Relaxed structures: Li3VSe4

In Li3VSe4, every V atom was replaced by Sb or Ta. Each began in the structure of Li3VSe4, and the atoms and the lattice relaxed within its symmetry.

Li3VSe4 (P-43m), relaxed in PBEsol (VASP):
{"group": "P-43m", "cell": {"a": 6.106}, "sites": [["Li", "3c", 0, 0.5, 0.5], ["Se", "4e", 0.2846, 0.2846, 0.2846], ["V", "1b", 0.5, 0.5, 0.5]]}

Li3VSe4 (P-43m), relaxed in LDA (GPAW):
{"group": "P-43m", "cell": {"a": 5.979}, "sites": [["Li", "3c", 0, 0.5, 0.5], ["Se", "4e", 0.2817, 0.2817, 0.2817], ["V", "1b", 0.5, 0.5, 0.5]]}

Li3VSe4 (P-43m), relaxed in HSE06 (VASP):
{"group": "P-43m", "cell": {"a": 6.198}, "sites": [["Li", "3c", 0, 0.5, 0.5], ["Se", "4e", 0.2889, 0.2889, 0.2889], ["V", "1b", 0.5, 0.5, 0.5]]}

Li3SbSe4 (P-43m), relaxed in r2SCAN (VASP):
{"group": "P-43m", "cell": {"a": 6.329}, "sites": [["Li", "3c", 0, 0.5, 0.5], ["Sb", "1b", 0.5, 0.5, 0.5], ["Se", "4e", 0.2741, 0.2741, 0.2741]]}

Li3SbSe4 (P-43m), relaxed in PBEsol (VASP):
{"group": "P-43m", "cell": {"a": 6.301}, "sites": [["Li", "3c", 0, 0.5, 0.5], ["Sb", "1b", 0.5, 0.5, 0.5], ["Se", "4e", 0.2727, 0.2727, 0.2727]]}

Li3SbSe4 (P-43m), relaxed in LDA (GPAW):
{"group": "P-43m", "cell": {"a": 6.152}, "sites": [["Li", "3c", 0, 0.5, 0.5], ["Sb", "1b", 0.5, 0.5, 0.5], ["Se", "4e", 0.2689, 0.2689, 0.2689]]}

Li3SbSe4 (P-43m), relaxed in HSE06 (VASP):
{"group": "P-43m", "cell": {"a": 6.381}, "sites": [["Li", "3c", 0, 0.5, 0.5], ["Sb", "1b", 0.5, 0.5, 0.5], ["Se", "4e", 0.2771, 0.2771, 0.2771]]}

Li3TaSe4 (P-43m), relaxed in r2SCAN (VASP):
{"group": "P-43m", "cell": {"a": 6.255}, "sites": [["Li", "3c", 0, 0.5, 0.5], ["Se", "4e", 0.2785, 0.2785, 0.2785], ["Ta", "1b", 0.5, 0.5, 0.5]]}

Li3TaSe4 (P-43m), relaxed in PBEsol (VASP):
{"group": "P-43m", "cell": {"a": 6.211}, "sites": [["Li", "3c", 0, 0.5, 0.5], ["Se", "4e", 0.2771, 0.2771, 0.2771], ["Ta", "1b", 0.5, 0.5, 0.5]]}

Li3TaSe4 (P-43m), relaxed in LDA (GPAW):
{"group": "P-43m", "cell": {"a": 6.08}, "sites": [["Li", "3c", 0, 0.5, 0.5], ["Se", "4e", 0.274, 0.274, 0.274], ["Ta", "1b", 0.5, 0.5, 0.5]]}

Li3TaSe4 (P-43m), held on the lattice of Li3VSe4, relaxed in r2SCAN (VASP):
{"group": "P-43m", "cell": {"a": 6.151}, "sites": [["Li", "3c", 0, 0.5, 0.5], ["Se", "4e", 0.2749, 0.2749, 0.2749], ["Ta", "1b", 0.5, 0.5, 0.5]]}

Li3TaSe4 (P-43m), held on the lattice of Li3VSe4, relaxed in PBEsol (VASP):
{"group": "P-43m", "cell": {"a": 6.106}, "sites": [["Li", "3c", 0, 0.5, 0.5], ["Se", "4e", 0.2733, 0.2733, 0.2733], ["Ta", "1b", 0.5, 0.5, 0.5]]}

Li3TaSe4 (P-43m), held on the lattice of Li3VSe4, relaxed in LDA (GPAW):
{"group": "P-43m", "cell": {"a": 5.98}, "sites": [["Li", "3c", 0, 0.5, 0.5], ["Se", "4e", 0.2702, 0.2702, 0.2702], ["Ta", "1b", 0.5, 0.5, 0.5]]}

Li3TaSe4 (P-43m), held on the lattice of Li3VSe4, relaxed in HSE06 (VASP):
{"group": "P-43m", "cell": {"a": 6.198}, "sites": [["Li", "3c", 0, 0.5, 0.5], ["Se", "4e", 0.2773, 0.2773, 0.2773], ["Ta", "1b", 0.5, 0.5, 0.5]]}
